Relaxed surfaces of Mg2Be17 (R-3m)

Miller indices refer to the conventional cell with roughly a = 7.5 Å, c = 11.0 Å. A slab's termination, or an adsorbate's site, needn't be the most stable one. Unless it was free, the lattice is the bulk crystal's, which may come from another functional.

A (10-11) slab (34 Be and 4 Mg atoms), relaxed in r2SCAN with the first 13 atoms held:
38
Lattice="5.6589 0 0 -0.7105 5.6141 0 0 0 24.592" pbc="T T F"
Be 0.735 0.809 10.693
Be 4.238 4.784 10.693
Be -0.303 2.739 10.952
Mg 2.533 2.755 10.967
Be 2.193 5.571 10.952
Be 4.593 0.939 11.853
Mg 0.284 4.738 12.739
Be 0.624 1.922 12.754
Be 3.12 4.754 12.754
Be 2.793 1.07 13.013
Be 4.238 2.709 13.013
Be 2.193 3.055 13.767
Be 4.938 0.635 14.091
Be 1.394 1.328 7.235
Mg 0.996 4.11 7.175
Be 3.806 4.065 7.235
Be 3.553 0.433 7.516
Be 4.965 2.034 7.516
Be 2.956 2.383 8.196
Be 5.62 0.034 8.319
Be 2.114 0.618 9.095
Be 0.809 2.314 9.068
Be 4.601 3.44 9.095
Be 2.754 4.521 9.068
Be 4.299 1.198 9.591
Be 0.608 4.452 9.941
Be 0.046 2.918 14.645
Be 2.059 5.202 14.645
Be 1.388 1.242 14.65
Be 3.89 4.081 14.65
Be 3.535 1.872 15.131
Be -0.085 5.063 15.553
Be -0.024 1.434 16.276
Be 3.523 5.458 16.276
Be 2.18 0.564 16.524
Be 4.663 3.381 16.524
Mg 1.868 3.341 16.593
Be 3.805 1.634 17.3

A (10-11) slab (68 Be and 8 Mg atoms), relaxed in r2SCAN:
76
Lattice="5.6589 0 0 1.421 11.2282 0 0 0 25.4781" pbc="T T F"
Be 0.988 5.853 7.293
Mg 4.707 4.142 8.016
Be 4.264 1.316 8.119
Be 1.825 4.081 8.07
Be 5.018 6.927 8.068
Be 2.585 9.712 8.115
Mg 5.367 9.722 8.058
Be 2.799 6.033 8.337
Be 1.413 7.646 8.318
Be 2.13 0.445 8.39
Be 0.699 2.02 8.385
Be 2.708 2.403 9.053
Be 3.459 8.018 9.061
Be 0.041 0.037 9.221
Be 6.363 5.603 9.456
Be 4.89 2.29 9.936
Be 2.894 4.545 9.948
Be 4.224 6.233 9.942
Be 1.761 9.035 9.931
Be 3.539 0.63 9.986
Be 1.069 3.423 9.979
Be 5.58 7.906 9.958
Be 3.596 10.169 9.959
Be 1.373 1.2 10.477
Be 2.106 6.848 10.475
Be 5.051 4.441 10.84
Be 5.753 10.065 10.818
Be 4.91 0.812 11.593
Be 1.42 4.776 11.584
Be 5.626 6.426 11.576
Be 2.134 10.378 11.587
Be 5.968 2.729 11.838
Be 3.46 5.562 11.836
Be 6.661 8.35 11.827
Be 4.172 11.183 11.842
Mg 3.116 2.744 11.859
Mg 3.829 8.361 11.855
Be 1.061 0.938 12.728
Be 1.781 6.555 12.75
Be 5.041 1.93 13.642
Mg 5.384 4.749 13.619
Be 2.533 4.764 13.64
Be 5.75 7.538 13.636
Mg 6.093 10.36 13.623
Be 3.261 10.371 13.651
Be 2.874 1.067 13.902
Be 1.422 2.717 13.894
Be 3.591 6.681 13.885
Be 2.128 8.343 13.891
Be 3.45 3.052 14.638
Be 4.169 8.656 14.66
Be 0.736 0.645 15.003
Be 1.469 6.293 15.001
Be 4.276 1.26 15.536
Be 5.607 2.948 15.53
Be 1.773 4.07 15.499
Be 3.611 5.203 15.542
Be 4.962 6.863 15.492
Be 6.325 8.552 15.519
Be 2.501 9.686 15.547
Be 4.342 10.815 15.52
Be 2.137 1.89 16.022
Be 2.801 7.456 16.257
Be 5.793 5.09 16.425
Be 6.463 10.703 16.418
Be 5.701 1.46 17.141
Be 2.143 5.473 17.093
Be 6.371 7.048 17.088
Be 2.85 11.075 17.16
Be 3.483 0.565 17.41
Be 1.017 3.412 17.408
Be 4.237 6.177 17.359
Be 1.678 9.009 17.364
Mg 4.555 8.999 17.42
Mg 3.794 3.351 17.462
Be 1.854 1.64 18.185

A (11-20) slab (51 Be and 6 Mg atoms), relaxed in r2SCAN with the first 19 atoms held:
57
Lattice="5.6589 0 0 1.421 8.3706 0 0 0 24.4527" pbc="T T F"
Mg 3.954 1.33 10.902
Be 1.118 1.352 10.902
Be 5.669 3.358 10.902
Be 3.54 4.185 10.902
Be 1.41 5.013 10.902
Mg 3.126 7.041 10.902
Be 5.962 7.019 10.902
Be 2.156 2.963 11.995
Be 4.924 5.408 11.995
Be 0 0 12.458
Be 2.045 0.76 12.789
Be 0.355 2.093 12.773
Be 4.325 3.426 12.756
Be 2.755 4.945 12.756
Be 1.066 6.278 12.773
Be 5.035 7.611 12.789
Be 0.71 4.185 13.087
Be 4.214 1.222 13.551
Be 2.866 7.148 13.551
Be 2.829 0 7.144
Mg 2.436 2.819 7.17
Be 5.469 2.922 7.21
Be 1.611 5.449 7.21
Mg 4.644 5.551 7.17
Be 0.707 0.823 7.305
Be 6.373 7.547 7.305
Be 4.331 1.192 8.059
Be 2.749 7.179 8.059
Be 0.71 4.185 8.81
Be 2.095 0.786 8.988
Be 4.32 3.403 8.994
Be 2.76 4.968 8.994
Be 4.985 7.585 8.988
Be 0.355 2.083 9.078
Be 6.725 6.288 9.078
Be 0 0 9.338
Be 2.131 2.987 9.855
Be 4.949 5.384 9.855
Be 2.829 0 14.648
Be 0.7 0.828 14.563
Mg 2.4 2.844 14.569
Mg 4.679 5.527 14.569
Be 6.38 7.542 14.563
Be 5.279 2.836 14.651
Be 1.801 5.534 14.651
Be 4.077 1.353 15.996
Be 3.002 7.018 15.996
Be 0.71 4.185 16.236
Be 2.012 0.735 16.472
Be 0.427 2.081 16.482
Be 4.357 3.513 16.508
Be 2.723 4.858 16.508
Be 6.652 6.289 16.482
Be 5.068 7.636 16.472
Be 0 0 16.572
Be 2.375 2.789 17.012
Be 4.705 5.582 17.012

A (0001) slab (51 Be and 6 Mg atoms), relaxed in r2SCAN with the first 19 atoms held:
57
Lattice="7.4836 0 0 -3.7418 6.481 0 0 0 24.285" pbc="T T F"
Be 0 4.321 10.814
Be 1.888 1.09 11.484
Be 5.596 1.09 11.484
Be 3.742 4.301 11.484
Be 3.742 0 11.558
Be 0 2.18 11.631
Be -1.871 3.241 11.558
Be 1.871 3.241 11.558
Be -1.854 5.391 11.631
Be 1.854 5.391 11.631
Be 3.742 2.16 12.301
Mg 0 0 13.299
Be 2.649 0.268 13.385
Be 4.835 0.268 13.385
Be 1.556 2.16 13.385
Be 5.927 2.16 13.385
Be 2.649 4.053 13.385
Be 4.835 4.053 13.385
Mg 0 4.321 13.471
Be 0 0 7.293
Be 3.742 0.033 7.906
Be 0 2.134 7.861
Be 1.9 3.224 7.906
Be 5.584 3.224 7.906
Be -1.894 5.414 7.861
Be 1.894 5.414 7.861
Be 1.778 1.027 8.016
Be 5.706 1.027 8.016
Be 3.742 4.428 8.016
Be 0 4.321 8.493
Mg 3.742 2.16 9.621
Be -1.082 2.422 9.741
Be 1.082 2.422 9.741
Be -2.185 4.333 9.741
Be 2.185 4.333 9.741
Be -1.103 6.207 9.741
Be 1.103 6.207 9.741
Mg 0 0 9.881
Be 3.742 2.16 14.413
Be 1.896 1.095 15.232
Be 5.587 1.095 15.232
Be 0 2.146 15.171
Be 3.742 4.291 15.232
Be -1.883 5.408 15.171
Be 1.883 5.408 15.171
Be 3.742 0.021 15.3
Be 1.889 3.23 15.3
Be 5.594 3.23 15.3
Be 0 0 16.473
Be -1.092 1.932 17.042
Be 1.092 1.932 17.042
Mg 0 4.321 17.034
Be -2.615 4.569 17.042
Be 2.615 4.569 17.042
Be -1.523 6.461 17.042
Be 1.523 6.461 17.042
Mg 3.742 2.16 17.111

A (11-23) slab (68 Be and 8 Mg atoms), relaxed in r2SCAN with the first 27 atoms held:
76
Lattice="5.6589 0 0 -0.7105 11.9803 0 0 0 25.2173" pbc="T T F"
Be 1.334 2.965 11.237
Mg 0.994 8.939 11.24
Be 0.407 0.99 11.342
Be 2.119 4.968 11.301
Be 3.831 8.946 11.261
Be 4.593 10.958 11.301
Mg 3.244 0.998 11.363
Be 2.904 6.971 11.366
Be 4.948 2.92 12.065
Be 4.248 5.257 12.077
Be 0.735 6.419 12.065
Be 2.793 10.533 12.389
Be 4.593 7.452 12.609
Be 0.624 11.408 12.556
Be 2.904 3.496 12.661
Be 0.735 4.371 12.828
Be 4.938 9.647 13.14
Be 4.948 0.004 13.152
Be 2.793 8.485 13.152
Mg 0.994 1.927 13.854
Be 3.831 1.934 13.875
Be 4.593 3.946 13.916
Be 0.624 7.934 13.852
Be 1.408 9.936 13.916
Be -0.303 5.958 13.957
Mg 2.533 5.966 13.977
Be 2.193 11.939 13.98
Be 4.291 0.551 7.327
Be 2.078 1.438 7.441
Be -0.372 9.482 7.453
Be -0.07 11.639 7.816
Be 0.045 1.889 7.982
Be 3.579 10.577 7.993
Mg 1.647 3.996 8.611
Be 4.53 3.961 8.636
Be 1.313 9.973 8.589
Be 3.66 2.002 8.731
Be -0.335 5.972 8.676
Be 0.414 8.003 8.734
Mg 3.269 7.984 8.659
Be 2.127 11.948 8.691
Be 5.002 0.244 9.462
Be 1.522 1.498 9.515
Be 4.955 9.871 9.503
Be 3.558 5.555 9.801
Be 1.352 6.442 9.923
Be 5.308 2.467 10.004
Be 2.885 10.498 10.05
Be 0.724 11.383 10.213
Be 3.459 3.478 10.49
Be -0.014 4.681 10.501
Be 4.966 7.039 10.512
Be 4.244 7.875 14.699
Be 3.531 10.221 14.7
Be 0.081 11.447 14.738
Be 2.792 3.508 15.024
Be 0.606 4.376 15.145
Be 4.593 0.453 15.211
Be 2.185 8.476 15.29
Be -0.038 9.368 15.403
Be 2.721 1.397 15.707
Be 4.928 2.685 15.741
Be 4.189 5.029 15.799
Mg 0.337 6.925 16.447
Be 3.156 6.875 16.421
Be 0.574 0.898 16.506
Be 1.426 2.941 16.524
Be 3.86 8.938 16.503
Be 2.176 4.953 16.564
Mg 1.878 10.879 16.61
Be 4.624 10.931 16.584
Be -0.05 4.301 17.177
Be 4.208 0.942 17.273
Be 3.553 3.077 17.315
Be 2.157 1.439 17.766
Be -0.065 2.363 17.855

A (21-31) slab (85 Be and 10 Mg atoms), relaxed in r2SCAN with the first 37 atoms held:
95
Lattice="5.6589 0 0 2.1314 13.1017 0 0 0 26.7927" pbc="T T F"
Mg 3.126 5.679 11.182
Be 5.962 5.658 11.176
Be 4.176 12.222 11.197
Be 3.577 10.105 11.361
Be 0.355 0.403 11.562
Be 4.924 3.802 11.763
Be 4.325 1.685 11.926
Be 2.539 8.249 11.948
Mg 5.375 8.228 11.941
Be 6.345 12.448 12.059
Be 2.755 3.141 12.36
Be 0.71 2.318 12.461
Be 7.09 10.171 12.521
Be 1.066 4.414 12.757
Be 4.961 10.964 12.757
Be 2.831 11.758 12.993
Be 1.421 6.509 13.053
Be 5.035 5.686 13.154
Be 3.577 9.481 13.455
Mg 2.415 0.599 13.572
Be 5.251 0.578 13.566
Be 3.466 7.142 13.588
Be 2.866 5.025 13.751
Be 1.776 8.425 13.952
Be 6.345 11.824 14.153
Mg 4.664 3.148 14.332
Be 1.828 3.169 14.338
Be 5.746 9.707 14.317
Be 5.635 7.368 14.449
Be 4.176 11.163 14.751
Be 6.38 5.092 14.911
Be 2.131 10.34 14.851
Be 4.25 5.885 15.148
Be 2.487 12.436 15.148
Be 0.71 1.429 15.444
Be 2.121 6.678 15.384
Be 4.325 0.606 15.544
Mg 4.695 5.333 7.219
Be 1.708 5.353 7.234
Be 6.364 7.198 7.894
Be 4.259 8.025 7.978
Be 0.276 1.475 8.087
Be 0.691 3.541 8.272
Be 4.312 2.772 8.355
Be 2.134 8.757 8.358
Be 2.797 6.623 8.557
Be 2.772 4.234 8.721
Mg 3.849 10.721 8.763
Be 6.858 10.729 8.831
Be 2.094 2.1 8.952
Be 1.059 5.47 9.221
Be 5.736 8.898 9.213
Be 1.113 0.184 9.538
Mg 3.976 0.23 9.477
Be 4.998 6.76 9.521
Be 4.928 4.41 9.688
Be 3.514 8.256 9.965
Be 5.679 2.143 10.147
Be 1.422 7.391 10.085
Be 3.508 2.958 10.34
Be 1.782 9.476 10.415
Be 1.396 3.73 10.573
Be 5.751 10.78 10.677
Be 2.153 11.58 10.697
Be 2.167 1.447 11.043
Be 2.847 4.435 15.841
Mg 3.822 8.635 15.897
Be 2.732 2.063 15.98
Be 6.707 8.608 15.97
Be 4.257 13.038 16.177
Be 1.037 3.375 16.311
Be 4.989 4.631 16.699
Mg 6.116 11.21 16.657
Be 4.904 2.309 16.821
Be 3.241 11.192 16.76
Be 5.471 6.827 16.892
Be 1.356 5.307 17.15
Be 3.419 6.051 17.167
Be 0.017 0.104 17.254
Be 3.528 0.785 17.476
Be 1.842 7.37 17.549
Be 1.378 1.702 17.83
Be 2.156 9.444 17.883
Be 5.796 8.722 17.962
Be 3.824 7.876 18.22
Mg 3.117 3.544 18.315
Be 5.918 3.559 18.262
Be 4.168 10.003 18.344
Be 4.518 12.172 18.561
Be 2.465 11.374 18.72
Be 4.971 1.61 18.858
Be 6.157 10.581 19.02
Be 6.57 12.709 19.103
Be 0.802 0.243 19.358
Be 2.864 1.007 19.414

A (11-20) slab (102 Be and 12 Mg atoms), relaxed in r2SCAN:
114
Lattice="5.6589 0 0 -2.817 16.7413 0 0 0 25.5455" pbc="T T F"
Be -1.404 8.346 7.21
Mg -1.873 11.136 7.214
Be 1.696 5.543 7.312
Mg 4.721 5.565 7.255
Be 1.155 11.16 7.265
Be 0.716 7.531 7.378
Be 2.129 9.173 7.358
Be 0.048 9.535 8.129
Be 2.801 7.177 8.16
Be 3.993 1.416 8.531
Be -1.142 15.344 8.487
Be 2.066 12.546 8.839
Be 0.774 4.187 8.874
Be 2.021 0.68 8.992
Be 0.321 2.101 9.04
Be 4.387 3.469 9.042
Be 2.823 4.983 9.01
Be 3.517 9.153 9.04
Be 0.021 11.748 8.952
Be -1.544 13.275 8.972
Be 2.524 14.651 8.976
Be 0.833 16.072 8.964
Be -0.676 7.578 9.062
Be 1.758 10.432 9.137
Be 0.003 0.005 9.242
Be 1.084 6.29 9.182
Be 2.355 2.783 9.441
Be 1.42 8.367 9.405
Be 0.489 13.962 9.369
Be 3.52 11.36 9.847
Be -0.674 5.374 9.894
Be -0.656 12.545 10.824
Be 1.773 15.433 10.845
Be 1.09 1.322 10.888
Be 0.014 3.402 10.932
Be 3.499 4.206 10.895
Mg -0.288 9.699 10.911
Be 1.471 11.675 10.902
Be 2.835 13.338 10.856
Mg -1.112 15.403 10.932
Mg 3.98 1.343 10.981
Be 1.372 5.068 10.975
Mg 3.119 7.038 10.959
Be 0.291 7.055 10.988
Be 2.538 9.675 10.952
Be 0.761 13.759 11.844
Be 2.089 2.988 11.896
Be -0.752 5.413 12.043
Be 3.611 11.309 12.013
Be -2.803 16.736 12.492
Be 1.405 8.376 12.557
Be 0.119 11.8 12.687
Be -1.444 13.306 12.683
Be 2.523 14.627 12.67
Be 2.072 0.765 12.781
Be 0.355 2.093 12.773
Be 4.298 3.42 12.765
Be 2.722 4.961 12.772
Be 1.776 10.463 12.773
Be 0.83 15.966 12.773
Be 1.029 6.299 12.875
Be -0.662 7.621 12.862
Be 3.433 9.127 12.858
Be 2.147 12.551 12.988
Be 0.697 4.191 13.054
Be -0.058 9.617 13.533
Be -1.354 15.513 13.503
Be 4.28 1.198 13.649
Be 2.792 7.167 13.701
Be 0.697 0.783 14.613
Mg 2.39 2.842 14.565
Mg 4.664 5.524 14.613
Be 2.081 9.252 14.643
Mg -1.819 11.227 14.634
Be 1.014 11.252 14.594
Mg 0.434 13.888 14.586
Be 3.262 13.871 14.557
Be 2.181 15.858 14.57
Be -0.379 2.864 14.658
Be 1.779 5.493 14.7
Be 0.717 7.588 14.69
Be 4.208 8.382 14.722
Be 0.053 16.72 14.65
Be 0.033 9.567 15.698
Be -1.433 15.553 15.651
Be 4.014 1.402 16.105
Be 2.133 12.56 16.14
Be 3.063 6.965 16.177
Be 0.707 4.18 16.303
Be 1.794 10.494 16.408
Be 2.469 14.636 16.364
Be 1.982 0.716 16.503
Be 0.389 2.085 16.505
Be 0.035 11.774 16.506
Be -1.431 13.349 16.483
Be 0.73 15.943 16.536
Be 4.348 3.505 16.553
Be 2.719 4.854 16.582
Be 1.028 6.276 16.57
Be -0.562 7.651 16.574
Be 3.532 9.179 16.593
Be 5.595 -0.001 16.672
Be 1.487 8.38 16.706
Be 2.377 2.769 17.014
Be 4.694 5.583 17.059
Be 3.505 11.392 17.416
Be 0.751 13.75 17.386
Be 1.423 11.754 18.187
Be 2.836 13.396 18.168
Be 1.856 15.384 18.234
Mg -0.234 9.79 18.331
Be 2.398 9.766 18.281
Be -0.703 12.581 18.335
Mg -1.168 15.362 18.291

A (10-11) slab (34 Be and 4 Mg atoms), relaxed in RPBE with the first 25 atoms held:
38
Lattice="5.7119 0 0 -0.7154 5.6669 0 0 0 24.6911" pbc="T T F"
Mg 1.009 4.146 5.892
Be 1.412 1.343 5.995
Be 3.841 4.098 5.995
Be 3.598 0.43 6.276
Be 5.021 2.044 6.276
Be 2.995 2.396 6.951
Be 5.679 0.029 7.063
Be 0.824 2.341 7.84
Be 2.777 4.556 7.84
Be 2.14 0.624 7.867
Be 4.645 3.466 7.867
Be 4.346 1.204 8.366
Be 0.612 4.497 8.718
Be 0.739 0.814 9.473
Be 4.281 4.832 9.473
Be -0.299 2.759 9.737
Be 2.222 5.618 9.737
Mg 2.557 2.782 9.757
Be 4.639 0.946 10.649
Mg 0.293 4.777 11.542
Be 0.629 1.941 11.562
Be 3.15 4.8 11.562
Be 2.826 1.078 11.826
Be 4.281 2.728 11.826
Be 2.222 3.077 12.578
Be 4.982 0.643 12.92
Be 1.401 1.251 13.471
Be 0.046 2.937 13.47
Be 3.931 4.121 13.471
Be 2.088 5.254 13.47
Be 3.565 1.893 13.95
Be -0.087 5.112 14.398
Be -0.022 1.445 15.118
Be 3.56 5.508 15.118
Be 2.204 0.57 15.36
Be 4.707 3.409 15.36
Mg 1.882 3.377 15.469
Be 3.84 1.65 16.135

A (10-11) slab with H added as an adsorbate (34 Be, 1 H and 4 Mg atoms), relaxed in RPBE with the first 25 atoms held:
39
Lattice="5.7119 0 0 -0.7154 5.6669 0 0 0 24.6911" pbc="T T F"
Mg 1.009 4.146 5.892
Be 1.412 1.343 5.995
Be 3.841 4.098 5.995
Be 3.598 0.43 6.276
Be 5.021 2.044 6.276
Be 2.995 2.396 6.951
Be 5.679 0.029 7.063
Be 0.824 2.341 7.84
Be 2.777 4.556 7.84
Be 2.14 0.624 7.867
Be 4.645 3.466 7.867
Be 4.346 1.204 8.366
Be 0.612 4.497 8.718
Be 0.739 0.814 9.473
Be 4.281 4.832 9.473
Be -0.299 2.759 9.737
Be 2.222 5.618 9.737
Mg 2.557 2.782 9.757
Be 4.639 0.946 10.649
Mg 0.293 4.777 11.542
Be 0.629 1.941 11.562
Be 3.15 4.8 11.562
Be 2.826 1.078 11.826
Be 4.281 2.728 11.826
Be 2.222 3.077 12.578
Be 5.002 0.674 12.907
Be 3.929 4.114 13.44
Be 1.408 1.27 13.505
Be 0.043 2.938 13.459
Be 2.055 5.231 13.481
Be 3.534 1.831 13.979
Be -0.104 5.102 14.392
Be 3.584 5.502 14.998
Be -0.101 1.436 15.063
Be 4.657 3.395 15.345
Be 2.203 0.541 15.402
Mg 1.856 3.383 15.371
Be 3.781 1.609 16.143
H 2.536 1.088 16.759

A (10-11) slab with H added as an adsorbate (34 Be, 1 H and 4 Mg atoms), relaxed in RPBE with the first 25 atoms held:
39
Lattice="5.7119 0 0 -0.7154 5.6669 0 0 0 24.6911" pbc="T T F"
Be 3.842 1.649 6.059
Mg 1.885 3.374 6.725
Be 2.206 0.568 6.832
Be 4.709 3.407 6.832
Be -0.021 1.443 7.075
Be 3.562 5.507 7.075
Be -0.085 5.111 7.795
Be 3.569 1.89 8.245
Be 1.402 1.25 8.721
Be 0.047 2.936 8.723
Be 3.932 4.119 8.721
Be 2.089 5.253 8.723
Be 4.987 0.639 9.282
Be 2.222 3.077 9.613
Be 2.826 1.078 10.365
Be 4.281 2.728 10.365
Be 0.629 1.941 10.629
Mg 0.293 4.777 10.649
Be 3.15 4.8 10.629
Be 4.639 0.946 11.542
Mg 2.557 2.782 12.434
Be -0.299 2.759 12.454
Be 2.222 5.618 12.454
Be 0.739 0.814 12.718
Be 4.281 4.832 12.718
Be 0.599 4.488 13.459
Be 4.314 1.248 13.84
Be 0.762 2.287 14.343
Be 2.817 4.617 14.334
Be 2.151 0.605 14.359
Be 4.633 3.493 14.378
Be 5.698 0.028 15.011
Be 2.971 2.409 15.286
Be 5.001 2.037 15.929
Be 3.561 0.392 16.034
Be 1.36 1.338 16.193
Mg 0.971 4.119 16.238
Be 3.795 4.155 16.261
H 3.105 5.062 17.206
